Relaxed structures from a DFT study of gaseous Al(allyl)2; name: bis(allyl)aluminium

They can include metastable forms and fragments. An ion may have rearranged or come apart. Learned potentials proposed many of the starting structures.

The neutral form of Al(allyl)2 (1 Al, 6 C and 10 H atoms, doublet), relaxed in ωB97X-D3(BJ):
17
pbc="F F F"
Al -1.174 -0.287 0.913
C 0.041 -1.78 0.395
C 0.88 -1.361 -0.763
C 2.133 -0.889 -0.706
H 0.658 -2.026 1.275
H -0.571 -2.664 0.152
H 0.394 -1.411 -1.748
H 2.672 -0.815 0.246
H 2.666 -0.574 -1.608
C -0.336 1.634 1.311
C -0.599 1.516 -0.078
C -1.867 1.087 -0.558
H -1.112 2.063 1.958
H 0.693 1.802 1.639
H 0.266 1.367 -0.736
H -2.769 1.479 -0.072
H -1.976 0.859 -1.622

The cation of Al(allyl)2 (1 Al, 6 C and 10 H atoms, charge +1, singlet), relaxed in ωB97X-D3(BJ):
17
pbc="F F F"
Al -0.452 -0.221 -0.087
C 0.108 -1.699 -1.206
C 1.288 -1.471 -0.323
C 1.136 -1.382 1.035
H -0.472 -2.597 -0.944
H 0.299 -1.631 -2.28
H 2.227 -1.12 -0.771
H 0.249 -1.822 1.526
H 1.952 -1.079 1.695
C -1.606 0.967 0.915
C -0.494 1.859 0.477
C -0.098 1.889 -0.833
H -2.543 1.126 0.358
H -1.773 0.911 1.994
H 0.171 2.291 1.237
H -0.788 1.558 -1.631
H 0.798 2.421 -1.161

The anion of Al(allyl)2 (1 Al, 6 C and 10 H atoms, charge -1, singlet), relaxed in ωB97X-D3(BJ):
17
pbc="F F F"
Al -1.56 -0.399 0.796
C 0.189 -1.551 0.535
C 0.724 -1.512 -0.835
C 1.852 -0.919 -1.282
H 0.935 -1.232 1.286
H -0.157 -2.568 0.79
H 0.081 -1.979 -1.599
H 2.553 -0.434 -0.592
H 2.096 -0.884 -2.349
C -0.736 1.509 1.661
C -0.384 1.415 0.295
C -1.343 1.21 -0.728
H -1.652 2.03 1.958
H 0.06 1.499 2.415
H 0.642 1.113 0.061
H -2.316 1.709 -0.672
H -0.984 0.99 -1.739
